Relaxed point defects in SAs2Sr4 (I-42d)

Each is one defect in a periodic cell, named by the atoms that it adds and removes. Nearby atoms may have rearranged, and its site needn't be the most stable one. Unless it was free, the lattice is the bulk crystal's, which may come from another functional.

One interstitial As atom (As17S8Sr32, charge -2, atomic moments summing to 0.4 μB), loosely relaxed in r2SCAN:
57
Lattice="-9.3489 9.3489 0 9.3489 9.3489 0 0 9.3489 -9.394" pbc="T T T"
S -0.046 18.703 -9.369
Sr 2.863 18.056 -8.887
Sr -6.654 18.133 -8.78
Sr -3.042 19.304 -8.803
Sr 6.153 19.344 -8.72
As -0.356 9.541 -8.335
As -3.424 16.304 -8.175
As 5.812 16.305 -8.203
As 3.395 21.052 -8.192
As 3.459 11.701 -8.131
Sr -2.868 13.339 -7.593
Sr -6.398 14.71 -7.59
Sr 2.944 14.673 -7.604
Sr -2.938 22.727 -7.609
S -0.015 23.36 -7.057
S 0.006 14.059 -7.007
Sr 0.617 20.448 -6.497
Sr -0.659 16.969 -6.441
Sr -0.613 7.547 -6.268
Sr 0.623 11.212 -6.25
As 2.356 17.416 -6.016
As -2.349 19.919 -5.878
As -2.431 10.601 -5.686
As -6.944 17.422 -5.731
Sr -5.34 11.191 -5.257
Sr 5.338 16.963 -5.284
Sr 4.056 11.052 -5.209
Sr -4.006 16.922 -5.246
S -4.68 14.045 -4.655
S 4.666 14.028 -4.64
Sr 7.64 13.361 -4.088
Sr 1.686 14.648 -4.095
Sr -7.573 14.694 -4.082
Sr -1.815 13.347 -4.045
As -8.044 11.761 -3.654
As -1.3 16.291 -3.553
As -1.26 6.984 -3.384
As 1.249 11.694 -3.366
Sr 2.05 18.032 -3.174
Sr -1.726 19.308 -2.96
Sr 1.722 8.699 -2.87
Sr -1.751 9.985 -2.806
S 4.659 9.348 -2.26
S -4.615 9.328 -2.182
Sr -4.043 15.727 -1.756
Sr -4.037 6.387 -1.719
Sr -5.363 12.262 -1.72
Sr 3.996 12.32 -1.749
As 6.973 12.791 -1.17
As 2.343 15.223 -1.157
S 0.44 18.738 -1.205
As 2.322 5.886 -1.141
As -2.389 12.775 -1.129
Sr 0.583 2.821 -0.531
Sr -0.63 6.371 -0.484
Sr 0.582 12.399 -0.49
Sr -0.583 16.046 -0.518

One interstitial Sr atom (As16S8Sr33, charge +1, atomic moments summing to 0.4 μB), loosely relaxed in r2SCAN:
57
Lattice="-9.3489 9.3489 0 9.3489 9.3489 0 0 9.3489 -9.394" pbc="T T T"
S 0.016 18.693 -9.276
Sr -6.418 18.038 -8.826
Sr 6.448 19.366 -8.817
Sr 3.014 18.059 -8.664
Sr -2.982 19.348 -8.678
As 3.46 11.698 -8.207
As -3.471 16.379 -8.244
As 5.895 16.357 -8.233
As 3.478 21.022 -8.216
Sr -2.955 13.424 -7.623
Sr -6.403 14.63 -7.625
Sr 2.947 14.684 -7.613
Sr -2.961 22.717 -7.618
S -0.021 14.145 -7.181
S 0.014 23.256 -7.19
Sr 0.663 11.369 -6.834
Sr 8.68 16.679 -6.812
Sr -0.619 17.003 -6.493
Sr 0.615 20.401 -6.52
As -2.39 10.664 -5.804
As -6.963 17.376 -5.817
As 2.361 17.467 -5.815
As -2.354 19.919 -5.819
Sr -3.978 16.929 -5.274
Sr 5.33 16.95 -5.262
Sr -5.364 11.12 -5.25
Sr 4.034 11.092 -5.236
Sr 0.005 9.355 -4.696
S -4.669 14.027 -4.685
S 4.687 14.026 -4.706
Sr 7.583 13.327 -4.128
Sr -1.742 13.367 -4.141
Sr -7.593 14.686 -4.146
Sr 1.789 14.724 -4.132
As -1.32 6.964 -3.574
As -8.127 11.71 -3.595
As 1.33 11.743 -3.602
As -1.225 16.342 -3.566
Sr 1.699 18.078 -2.898
Sr -1.717 19.323 -2.892
Sr 2.008 8.674 -2.562
Sr -2.038 10.018 -2.59
S -4.802 9.336 -2.208
S 4.784 9.363 -2.213
Sr -4.091 6.391 -1.791
Sr -5.33 12.319 -1.774
Sr 4.079 12.307 -1.767
Sr -4.02 15.743 -1.795
As 2.352 5.885 -1.177
As -2.344 12.794 -1.175
As 7.034 12.818 -1.165
As 2.319 15.212 -1.169
Sr 0.65 3.004 -0.735
Sr -0.635 15.689 -0.708
Sr -0.642 6.428 -0.56
Sr 0.662 12.265 -0.591
S 0.009 18.696 -0.124

S in place of one Sr atom (As16S9Sr31, charge -2), loosely relaxed in r2SCAN:
56
Lattice="-9.3489 9.3489 0 9.3489 9.3489 0 0 9.3489 -9.394" pbc="T T T"
S -9.299 18.692 -9.36
S -0.88 21.921 -9.337
S 0.082 18.442 -9.239
Sr 6.435 19.323 -8.863
Sr -2.752 19.391 -8.862
Sr -6.311 18.071 -8.819
Sr 2.986 18.072 -8.786
As 5.979 16.329 -8.277
As 3.477 11.702 -8.204
As -3.421 16.382 -8.243
As 3.583 21.039 -8.062
Sr -2.993 13.369 -7.689
Sr -6.479 14.654 -7.648
Sr 2.93 14.659 -7.614
Sr -2.998 22.721 -7.58
S -0.028 14.025 -7.136
Sr 0.573 20.648 -6.944
Sr 0.683 11.091 -6.559
S 0.079 23.551 -6.592
Sr -0.588 7.679 -6.479
Sr -0.561 17.049 -6.489
As -2.302 10.568 -5.907
As 2.418 17.404 -5.855
As -6.938 17.488 -5.85
As -2.333 19.902 -5.87
Sr -3.974 16.962 -5.321
Sr 5.386 16.975 -5.313
Sr -5.322 11.061 -5.184
Sr 4.055 11.109 -5.193
S 4.739 14.056 -4.812
S -4.604 14.019 -4.573
Sr -1.613 13.417 -4.331
Sr 7.683 13.415 -4.153
Sr -7.571 14.677 -4.124
Sr 1.831 14.689 -4.108
As 1.213 11.726 -3.632
As 1.191 21.019 -3.57
As -1.202 7.076 -3.469
As -1.174 16.356 -3.512
Sr -1.656 10.062 -2.964
Sr 1.722 8.746 -2.897
Sr 1.736 18.057 -2.919
Sr -1.746 19.343 -2.947
S -4.641 9.392 -2.422
S 4.637 9.382 -2.282
Sr -3.96 6.423 -1.815
Sr -5.458 12.277 -1.772
Sr -4.03 15.796 -1.827
Sr 3.631 12.318 -1.577
As -2.545 12.76 -1.473
As 2.37 5.866 -1.166
As 6.92 12.754 -1.229
As 2.472 15.404 -1.201
Sr 0.562 2.907 -0.621
Sr -0.513 15.399 -0.607
Sr -0.603 6.36 -0.536

S in place of one Sr atom (As16S9Sr31, charge -4), loosely relaxed in r2SCAN:
56
Lattice="-9.3489 9.3489 0 9.3489 9.3489 0 0 9.3489 -9.394" pbc="T T T"
S 0.106 18.523 -9.312
S 0.247 22.275 -9.044
Sr -2.819 19.372 -8.885
Sr 6.418 19.376 -8.863
Sr -6.332 18.006 -8.833
Sr 3 18.007 -8.803
As 6.01 16.326 -8.285
As -3.398 16.421 -8.302
As 3.49 11.613 -8.135
As 3.729 20.908 -8.001
Sr -2.471 22.722 -7.811
Sr -3.057 13.427 -7.671
Sr -6.813 14.492 -7.668
Sr 3.145 14.593 -7.609
S 0.019 14.038 -7.12
Sr 0.683 20.596 -6.782
Sr 0.672 11.072 -6.651
Sr -0.572 17.04 -6.553
Sr -0.655 7.688 -6.414
S -0.049 23.573 -6.183
As -2.276 10.543 -5.895
As -7.021 17.43 -5.908
As 2.406 17.406 -5.895
As -2.294 19.935 -5.911
Sr -4.049 16.999 -5.358
Sr 5.371 17.021 -5.278
Sr -5.226 11.12 -5.108
Sr 4.111 11.206 -5.067
S -4.673 14.094 -4.915
S 4.726 14.128 -4.857
Sr -1.736 13.409 -4.28
Sr 1.792 14.692 -4.255
Sr 7.59 13.434 -4.063
Sr -7.534 14.658 -4.051
As 1.155 11.676 -3.792
As -1.191 16.367 -3.625
As -8.102 11.661 -3.545
As -1.264 7.136 -3.389
Sr 1.716 8.708 -2.967
Sr 1.76 18.069 -2.976
Sr -1.76 19.328 -2.959
Sr -1.678 10.155 -2.899
S 4.643 9.253 -2.471
S -4.654 9.349 -2.42
Sr -4.014 15.683 -1.857
Sr -3.987 6.247 -1.829
Sr -5.469 12.175 -1.67
As -2.643 12.831 -1.489
As 2.446 15.492 -1.31
Sr 2.487 12.359 -1.196
As 7.004 12.748 -1.164
As 2.383 5.845 -1.124
Sr -0.535 15.45 -0.776
Sr 0.598 2.905 -0.621
Sr -0.592 6.37 -0.53
S 0.034 18.679 -0.046

S in place of one Sr atom (As16S9Sr31, charge -3, atomic moments summing to 0.5 μB), loosely relaxed in r2SCAN:
56
Lattice="-9.3489 9.3489 0 9.3489 9.3489 0 0 9.3489 -9.394" pbc="T T T"
S -0.652 21.967 -9.094
Sr -6.232 18.056 -8.854
Sr 6.418 19.406 -8.923
Sr -2.628 19.462 -8.878
Sr 3.072 18.032 -8.792
As -3.347 16.439 -8.316
As 5.998 16.365 -8.309
As 3.55 11.679 -8.119
As 3.657 21.012 -8.065
Sr -2.962 13.415 -7.72
Sr 2.982 14.641 -7.599
Sr -2.942 22.731 -7.59
Sr -6.416 14.673 -7.548
S 0.02 14.043 -7.113
Sr 0.719 11.056 -6.665
Sr 0.649 20.646 -6.729
Sr -0.581 7.679 -6.463
Sr -0.546 17.019 -6.502
S 0.136 23.58 -6.434
As -2.281 10.557 -5.955
As 2.413 17.41 -5.878
As -6.942 17.505 -5.902
As -2.287 19.918 -5.856
Sr 5.399 17.017 -5.301
Sr -3.968 17.06 -5.338
Sr -5.238 11.128 -5.175
Sr 4.113 11.201 -4.945
S -4.619 14.117 -4.9
S 4.784 14.132 -4.899
Sr -1.661 13.418 -4.353
Sr 7.732 13.431 -4.133
Sr -7.507 14.67 -4.09
Sr 1.845 14.675 -4.149
As 1.146 11.681 -3.797
As -8.073 11.66 -3.563
As -1.135 16.348 -3.556
As -1.219 7.087 -3.47
Sr 1.744 8.702 -2.95
Sr -1.699 10.066 -3.001
Sr 1.751 18.038 -2.931
Sr -1.722 19.327 -2.93
S 4.692 9.225 -2.466
S -4.663 9.313 -2.437
Sr -4.013 15.712 -1.878
Sr -4.03 6.119 -1.829
Sr -5.442 12.163 -1.685
As -2.596 12.781 -1.549
As 2.4 5.829 -1.152
As 7.085 12.774 -1.214
As 2.367 15.371 -1.163
Sr 1.849 12.25 -0.965
Sr 0.642 2.925 -0.637
Sr -0.582 6.397 -0.584
Sr -0.612 15.471 -0.608
S 0.237 9.198 -0.048
S -9.274 9.352 -0.026

As in place of one S atom (As17S7Sr32, charge -1), loosely relaxed in r2SCAN:
56
Lattice="-9.3489 9.3489 0 9.3489 9.3489 0 0 9.3489 -9.394" pbc="T T T"
Sr 2.936 18.04 -8.807
Sr -6.384 18.066 -8.807
Sr 6.416 19.329 -8.813
Sr -2.926 19.353 -8.814
As 3.494 11.709 -8.184
As 5.849 16.338 -8.221
As -3.436 16.361 -8.238
As 3.442 21.031 -8.206
Sr -2.935 13.379 -7.634
Sr -6.429 14.67 -7.626
Sr 2.94 14.673 -7.621
Sr -2.957 22.72 -7.626
S 0 14.021 -7.076
S -0.014 23.368 -7.078
Sr 0.602 11.059 -6.551
Sr -0.626 7.641 -6.526
Sr -0.636 16.956 -6.472
Sr 0.63 20.434 -6.497
As 2.331 17.463 -5.851
As -2.322 19.903 -5.857
As -2.375 10.576 -5.848
As -6.98 17.448 -5.847
Sr -4.012 16.961 -5.278
Sr 5.321 16.968 -5.278
Sr -5.328 11.088 -5.246
Sr 4.058 11.076 -5.244
S -4.664 14.02 -4.69
S 4.684 14.024 -4.705
Sr -1.732 13.351 -4.137
Sr 7.623 13.376 -4.131
Sr -7.596 14.686 -4.145
Sr 1.741 14.662 -4.138
As -8.106 11.715 -3.57
As 1.225 11.676 -3.561
As -1.22 7.017 -3.526
As -1.244 16.324 -3.544
Sr 1.735 8.711 -2.927
Sr -1.749 9.99 -2.926
Sr 1.707 18.072 -2.863
Sr -1.722 19.326 -2.859
S -4.679 9.341 -2.322
S 4.666 9.35 -2.326
Sr -4.045 6.393 -1.8
Sr -5.315 12.279 -1.754
Sr 4.029 12.299 -1.774
Sr -4.047 15.757 -1.786
As 2.332 5.897 -1.185
As -2.33 12.774 -1.183
As 6.985 12.841 -1.196
As 2.359 15.18 -1.196
Sr 0.628 2.956 -0.606
Sr -0.634 6.409 -0.566
Sr 0.65 12.281 -0.598
Sr -0.62 15.745 -0.577
As -9.335 9.347 -0.005
S 0.004 9.346 -0.004

As in place of one Sr atom (As17S8Sr31, charge +1), relaxed in r2SCAN:
56
Lattice="-9.3489 9.3489 0 9.3489 9.3489 0 0 9.3489 -9.394" pbc="T T T"
S 0.061 9.361 -9.34
S 0.002 18.493 -9.277
Sr -6.38 18.114 -8.772
Sr 2.947 18.068 -8.77
Sr -2.873 19.249 -8.825
Sr 6.44 19.339 -8.791
As -3.613 16.297 -8.264
As 5.899 16.34 -8.271
As -5.784 21.066 -8.242
As 3.618 21.014 -8.08
Sr 2.961 14.666 -7.656
Sr -2.97 13.352 -7.616
Sr -6.494 14.595 -7.632
Sr -2.901 22.735 -7.541
S -0.001 14.036 -6.983
Sr 0.609 20.601 -6.912
S -0.027 23.518 -6.829
Sr 0.631 11.114 -6.561
Sr -0.601 17.045 -6.461
Sr -0.633 7.678 -6.39
As -2.309 19.912 -5.909
As 2.329 8.251 -5.793
As -2.299 10.557 -5.818
As 2.383 17.424 -5.84
Sr -4.044 16.939 -5.3
Sr 5.343 16.936 -5.311
Sr -5.34 11.031 -5.19
Sr 4.116 11.085 -5.237
S 4.675 14.014 -4.716
S -4.645 14.014 -4.541
Sr 1.727 14.702 -4.26
Sr -1.719 13.418 -4.177
Sr -7.617 14.656 -4.153
Sr 7.674 13.371 -4.134
As 1.217 21.025 -3.62
As 1.079 11.726 -3.464
As -1.236 16.383 -3.482
As -1.262 7.005 -3.447
Sr -1.763 9.942 -2.885
Sr 1.675 18.089 -2.947
Sr -1.773 19.361 -2.949
Sr 1.674 8.651 -2.797
S 4.611 9.379 -2.372
S -4.704 9.349 -2.255
Sr -4.048 6.311 -1.859
Sr -5.289 12.343 -1.821
Sr -4.086 15.87 -1.843
Sr 3.914 12.19 -1.617
As 0.606 12.705 -1.262
As 2.338 5.854 -1.189
As 6.986 12.752 -1.179
As 2.186 15.018 -1.246
As -1.953 12.777 -1.123
Sr 0.661 2.919 -0.681
Sr -0.658 6.331 -0.509
Sr -0.678 15.766 -0.485

As in place of one Sr atom (As17S8Sr31, charge -1), relaxed in r2SCAN:
56
Lattice="-9.3489 9.3489 0 9.3489 9.3489 0 0 9.3489 -9.394" pbc="T T T"
S 0.036 9.37 -9.323
S 0.018 18.478 -9.24
Sr -6.369 18.075 -8.801
Sr -2.887 19.254 -8.811
Sr 6.427 19.338 -8.81
Sr 2.962 18.049 -8.747
As 3.522 11.7 -8.214
As -3.472 16.312 -8.195
As 5.929 16.335 -8.243
As 3.61 21.01 -8.041
Sr -6.473 14.631 -7.679
Sr -2.962 13.337 -7.593
Sr 2.934 14.648 -7.577
Sr -2.942 22.713 -7.57
S -0.012 14.023 -7.067
Sr 0.606 20.621 -6.975
S -0.034 23.516 -6.857
Sr 0.609 11.106 -6.593
Sr -0.6 17.045 -6.451
Sr -0.634 7.674 -6.436
As -2.309 19.936 -5.892
As 2.351 8.192 -5.811
As -2.3 10.552 -5.83
As 2.377 17.395 -5.828
Sr -4.031 16.934 -5.28
Sr 5.336 16.932 -5.267
Sr -5.325 11.043 -5.167
Sr 4.092 11.084 -5.21
S 4.663 14.008 -4.767
S -4.649 14.02 -4.58
Sr -7.607 14.644 -4.164
Sr -1.712 13.416 -4.107
Sr 7.639 13.381 -4.143
Sr 1.679 14.692 -4.047
As 1.143 11.588 -3.574
As 1.196 21.026 -3.617
As -1.204 7.002 -3.455
As -1.264 16.402 -3.482
Sr -1.708 9.966 -2.885
Sr 1.754 18.084 -2.916
Sr -1.766 19.37 -2.935
Sr 1.703 8.609 -2.815
S -4.639 9.392 -2.362
S 4.609 9.387 -2.299
Sr -3.962 6.385 -1.79
Sr -5.295 12.319 -1.789
Sr -4.045 15.838 -1.792
As 0.269 12.835 -1.624
Sr 3.713 12.278 -1.544
As 2.365 5.834 -1.171
As -2.26 12.605 -1.154
As 6.942 12.754 -1.188
As 2.489 15.45 -1.2
Sr 0.631 2.917 -0.669
Sr -0.512 15.562 -0.571
Sr -0.616 6.326 -0.478

As in place of one Sr atom (As17S8Sr31, charge -3), loosely relaxed in r2SCAN:
56
Lattice="-9.3489 9.3489 0 9.3489 9.3489 0 0 9.3489 -9.394" pbc="T T T"
S 0.022 9.533 -9.27
As 1.842 20.828 -9.279
Sr 2.89 18.11 -8.771
Sr 6.452 19.343 -8.83
Sr -3.018 19.351 -8.843
Sr -6.461 18.082 -8.746
As 3.405 11.744 -8.177
As -3.585 16.372 -8.157
As 5.762 16.42 -8.134
As 3.914 21.05 -7.989
Sr -2.891 13.453 -7.661
Sr -6.462 14.588 -7.69
Sr 2.921 14.742 -7.643
Sr -3.006 22.784 -7.641
S -0.012 14.091 -7.225
S -0.055 23.441 -6.862
Sr -0.67 7.614 -6.715
Sr -0.721 17.013 -6.557
Sr 0.553 20.527 -6.58
Sr 0.572 11.131 -6.507
As -2.375 10.645 -5.861
As -2.395 19.965 -5.891
As 2.27 8.242 -5.787
As 2.257 17.549 -5.837
Sr 3.992 11.142 -5.225
Sr -4.117 16.973 -5.193
Sr 5.29 17.047 -5.226
Sr -5.328 11.102 -5.058
S 4.647 14.071 -4.781
S -4.756 14.076 -4.691
Sr -1.839 13.399 -4.176
Sr 7.581 13.448 -4.187
Sr -7.671 14.812 -4.156
Sr 1.744 14.801 -4.193
As -1.262 7.076 -3.611
As 1.054 11.914 -3.585
As -8.191 11.75 -3.532
As -1.196 16.335 -3.517
Sr -1.778 19.365 -2.958
Sr -1.729 10.061 -2.848
Sr 1.615 18.063 -2.826
Sr 1.691 8.95 -2.742
S -4.719 9.427 -2.404
S 4.688 9.412 -2.417
Sr -3.957 6.527 -1.766
Sr -5.493 12.388 -1.747
Sr 3.866 12.403 -1.736
Sr -3.798 15.778 -1.666
As 2.527 15.507 -1.25
As 2.399 5.985 -1.211
As -2.604 12.708 -1.231
As 6.974 12.837 -1.243
Sr 0.142 13.795 -0.843
Sr -0.616 6.306 -0.682
Sr 0.573 2.981 -0.564
S -0.339 9.023 -0.094

As in place of one Sr atom (As17S8Sr31, charge -5), loosely relaxed in r2SCAN:
56
Lattice="-9.3489 9.3489 0 9.3489 9.3489 0 0 9.3489 -9.394" pbc="T T T"
As -0.271 21.785 -9.255
S 0.268 18.272 -9.178
Sr 6.437 19.402 -8.867
Sr -2.484 19.491 -8.868
Sr -6.201 18.028 -8.819
Sr 3.103 17.977 -8.764
As 5.998 16.361 -8.294
As -3.33 16.474 -8.349
As 3.557 11.65 -8.063
As 3.746 20.917 -7.981
Sr -3.041 13.448 -7.721
Sr -2.736 22.702 -7.744
Sr -6.687 14.519 -7.631
Sr 3.054 14.612 -7.606
S 0.021 14.02 -7.156
Sr 0.714 11.062 -6.665
Sr 0.697 20.533 -6.743
Sr -0.62 7.682 -6.457
Sr -0.516 16.989 -6.535
S -0.002 23.567 -6.357
As -2.239 10.561 -5.916
As -6.989 17.456 -5.903
As 2.433 17.364 -5.841
As -2.306 19.911 -5.823
Sr -4.002 17.058 -5.41
Sr 5.4 17.059 -5.27
Sr -5.161 11.201 -5.066
S -4.669 14.174 -5.101
Sr 4.126 11.231 -4.973
S 4.782 14.152 -4.858
Sr -1.742 13.447 -4.362
Sr 1.837 14.685 -4.171
Sr 7.674 13.435 -4.123
Sr -7.52 14.661 -4.111
As 1.19 11.69 -3.823
As -8.098 11.668 -3.56
As -1.169 16.359 -3.59
As -1.231 7.159 -3.423
Sr 1.709 8.692 -2.944
Sr -1.647 10.254 -2.903
Sr 1.746 18.053 -2.934
Sr -1.766 19.313 -2.915
S -4.668 9.313 -2.478
S 4.625 9.273 -2.406
Sr -4.04 15.686 -1.885
Sr -3.998 6.226 -1.849
As -2.798 12.882 -1.656
Sr -5.521 12.093 -1.612
As 2.387 5.791 -1.17
As 7.03 12.76 -1.21
As 2.424 15.451 -1.215
Sr 2.314 12.297 -1.105
Sr -0.596 15.307 -0.718
Sr 0.601 2.912 -0.635
Sr -0.593 6.312 -0.568
S -9.264 9.362 -0.041

As in place of one Sr atom (As17S8Sr31, charge -2, atomic moments summing to 0.4 μB), loosely relaxed in r2SCAN:
56
Lattice="-9.3489 9.3489 0 9.3489 9.3489 0 0 9.3489 -9.394" pbc="T T T"
S 0.026 9.374 -9.344
S 0.009 18.47 -9.192
Sr 2.966 18.041 -8.752
Sr -6.379 18.066 -8.803
Sr -2.898 19.305 -8.815
Sr 6.427 19.343 -8.806
As 3.465 11.686 -8.205
As -3.452 16.341 -8.189
As 5.925 16.369 -8.197
As 3.602 21.009 -8.04
Sr -6.448 14.643 -7.664
Sr -2.962 13.357 -7.602
Sr 2.92 14.654 -7.564
Sr -2.97 22.751 -7.539
S -0.026 14.028 -7.107
Sr 0.608 20.61 -6.966
S -0.029 23.507 -6.834
Sr 0.632 11.103 -6.604
Sr -0.633 7.679 -6.465
Sr -0.59 17.039 -6.451
As -2.298 19.934 -5.889
As -2.296 10.574 -5.821
As 2.381 17.395 -5.817
As -6.979 17.463 -5.844
Sr -4.019 16.931 -5.266
Sr -5.324 11.052 -5.162
Sr 4.102 11.099 -5.233
Sr 5.348 16.969 -5.238
S 4.706 14.036 -4.791
S -4.662 14.022 -4.635
Sr -7.603 14.648 -4.158
Sr -1.727 13.403 -4.095
Sr 7.649 13.393 -4.14
Sr 1.692 14.653 -4.006
As 1.36 11.585 -3.732
As 1.183 21.025 -3.608
As -1.19 7.041 -3.455
As -1.241 16.383 -3.476
Sr 1.745 8.652 -2.879
Sr -1.65 10.049 -2.851
Sr 1.748 18.071 -2.904
Sr -1.763 19.36 -2.923
S -4.618 9.402 -2.377
S 4.639 9.366 -2.254
Sr -3.947 6.403 -1.773
Sr -5.364 12.304 -1.778
As 0.089 12.551 -1.71
Sr -4.014 15.784 -1.735
Sr 3.672 12.295 -1.551
As 2.358 5.851 -1.169
As 6.929 12.766 -1.195
As 2.521 15.482 -1.189
As -2.487 12.778 -1.111
Sr 0.603 2.92 -0.653
Sr -0.463 15.369 -0.588
Sr -0.607 6.352 -0.486

As in place of one Sr atom (As17S8Sr31, charge -4, atomic moments summing to 0.4 μB), relaxed in r2SCAN:
56
Lattice="-9.3489 9.3489 0 9.3489 9.3489 0 0 9.3489 -9.394" pbc="T T T"
S 0.227 18.311 -9.198
Sr -2.625 19.425 -8.863
Sr 6.419 19.394 -8.882
Sr 3.078 17.996 -8.764
Sr -6.225 18.053 -8.836
As -3.378 16.406 -8.3
As 6 16.37 -8.285
As 3.54 11.661 -8.117
As 3.677 20.977 -8.028
Sr -2.98 13.405 -7.694
Sr -2.832 22.714 -7.685
Sr -6.476 14.646 -7.575
Sr 3.042 14.622 -7.618
S 0.037 14.032 -7.133
Sr 0.644 20.593 -6.812
Sr 0.714 11.068 -6.663
Sr -0.521 17.008 -6.518
S 0.062 23.563 -6.495
Sr -0.595 7.681 -6.45
As -2.259 10.561 -5.916
As -6.959 17.474 -5.896
As 2.444 17.379 -5.838
As -2.307 19.907 -5.837
Sr -3.98 17.046 -5.359
Sr 5.416 17.036 -5.274
Sr -5.225 11.129 -5.134
Sr 4.108 11.212 -4.994
S -4.647 14.127 -4.937
S 4.794 14.136 -4.873
Sr -1.7 13.432 -4.325
Sr 1.837 14.681 -4.168
Sr 7.716 13.426 -4.145
Sr -7.54 14.654 -4.122
As 1.169 11.676 -3.826
As -8.095 11.661 -3.578
As -1.148 16.356 -3.569
As -1.211 7.122 -3.443
Sr 1.73 8.689 -2.948
Sr -1.641 10.183 -2.895
Sr 1.76 18.055 -2.929
Sr -1.737 19.316 -2.921
S -4.641 9.317 -2.435
S 4.652 9.262 -2.415
Sr -4.006 15.711 -1.858
Sr -3.986 6.183 -1.824
Sr -5.452 12.143 -1.673
As -2.67 12.861 -1.544
As 2.399 5.8 -1.183
As 7.056 12.751 -1.21
As 2.422 15.437 -1.194
Sr 2.218 12.333 -1.128
Sr -0.584 15.438 -0.651
Sr 0.636 2.9 -0.65
Sr -0.593 6.316 -0.564
S -9.272 9.344 -0.021
As -0.542 12.409 -0.037

Sr in place of one S atom (As16S7Sr33, charge +2), loosely relaxed in r2SCAN:
56
Lattice="-9.3489 9.3489 0 9.3489 9.3489 0 0 9.3489 -9.394" pbc="T T T"
S 0.002 18.705 -9.39
Sr -0.001 9.422 -9.332
Sr 2.816 18.04 -8.88
Sr -2.815 19.352 -8.886
Sr -5.951 17.948 -8.826
Sr 5.943 19.427 -8.835
As 3.272 11.653 -8.261
As 6.04 16.372 -8.265
As -3.36 16.347 -8.238
As 3.364 21.043 -8.222
Sr -2.883 13.382 -7.625
Sr -6.477 14.659 -7.616
Sr 2.975 14.695 -7.58
Sr -2.971 22.691 -7.573
S 0.023 14.092 -7.032
S -0.028 23.299 -7.003
Sr -0.638 16.969 -6.415
Sr 0.621 20.413 -6.43
Sr -0.664 7.457 -6.312
Sr 0.655 11.239 -6.331
As -2.3 10.538 -5.972
As -7.037 17.485 -5.97
As 2.372 17.466 -5.943
As -2.384 19.912 -5.947
Sr -5.277 11.097 -5.279
Sr 4.018 11.06 -5.307
Sr -4.053 16.933 -5.287
Sr 5.338 16.968 -5.31
S -4.674 14.017 -4.7
S 4.683 14.004 -4.714
Sr 7.629 13.35 -4.088
Sr -1.767 13.403 -4.11
Sr -7.585 14.637 -4.118
Sr 1.728 14.684 -4.105
As 1.223 11.724 -3.465
As -1.22 6.966 -3.437
As -8.141 11.656 -3.447
As -1.208 16.377 -3.445
Sr 1.882 18.023 -3.06
Sr -1.873 19.345 -3.078
Sr 1.728 8.713 -2.987
Sr -1.727 9.983 -2.982
S -4.602 9.315 -2.373
S 4.605 9.369 -2.397
Sr -3.995 6.368 -1.83
Sr -5.314 12.229 -1.781
Sr 4 12.329 -1.83
Sr -4.04 15.816 -1.79
As 2.353 5.99 -1.175
As -2.346 12.711 -1.166
As 7.035 12.632 -1.14
As 2.331 15.365 -1.149
Sr 0.737 3.414 -0.596
Sr -0.724 15.324 -0.576
Sr -0.642 6.539 -0.499
Sr 0.661 12.176 -0.524

Sr in place of one S atom (As16S7Sr33, charge +4), loosely relaxed in r2SCAN:
56
Lattice="-9.3489 9.3489 0 9.3489 9.3489 0 0 9.3489 -9.394" pbc="T T T"
S 0.009 18.707 -9.391
Sr 0.008 9.499 -9.343
Sr 2.795 18.046 -8.903
Sr -2.782 19.342 -8.923
Sr -5.882 17.938 -8.811
Sr 5.872 19.41 -8.787
As 2.931 11.535 -8.353
As -3.333 16.317 -8.271
As 6.303 16.456 -8.336
As 3.35 21.071 -8.242
Sr -2.874 13.362 -7.617
Sr 2.893 14.639 -7.558
Sr -6.47 14.672 -7.612
Sr -2.875 22.744 -7.545
S -0.01 14.119 -6.915
S 0.012 23.275 -6.92
Sr -0.642 16.979 -6.392
Sr 0.631 20.401 -6.429
Sr -0.648 7.415 -6.241
Sr 0.625 11.279 -6.245
As -2.257 10.489 -6.019
As 2.414 17.437 -5.995
As -7.088 17.529 -6.025
As -2.422 19.935 -6.008
Sr 3.978 11.058 -5.356
Sr 5.366 16.96 -5.359
Sr -5.246 11.099 -5.283
Sr -4.089 16.939 -5.314
S -4.662 14.02 -4.709
S 4.68 14.001 -4.718
Sr -1.755 13.442 -4.084
Sr -7.577 14.614 -4.11
Sr 1.74 14.717 -4.058
Sr 7.63 13.313 -4.04
As -1.249 6.925 -3.382
As -8.177 11.613 -3.412
As 1.245 11.76 -3.404
As -1.148 16.431 -3.372
Sr -1.942 19.324 -3.157
Sr 1.916 18.045 -3.141
Sr 1.714 8.704 -2.998
Sr -1.719 9.996 -2.989
S -4.58 9.349 -2.471
S 4.572 9.339 -2.497
Sr -4.05 6.446 -1.866
Sr -5.335 12.22 -1.777
Sr 4.053 12.246 -1.848
Sr -4.022 15.818 -1.798
As 2.389 6.017 -1.153
As 7.148 12.309 -1.05
As -2.382 12.7 -1.136
As 2.244 15.627 -1.076
Sr 0.734 3.51 -0.652
Sr -0.723 15.253 -0.588
Sr -0.624 6.575 -0.464
Sr 0.648 12.157 -0.487
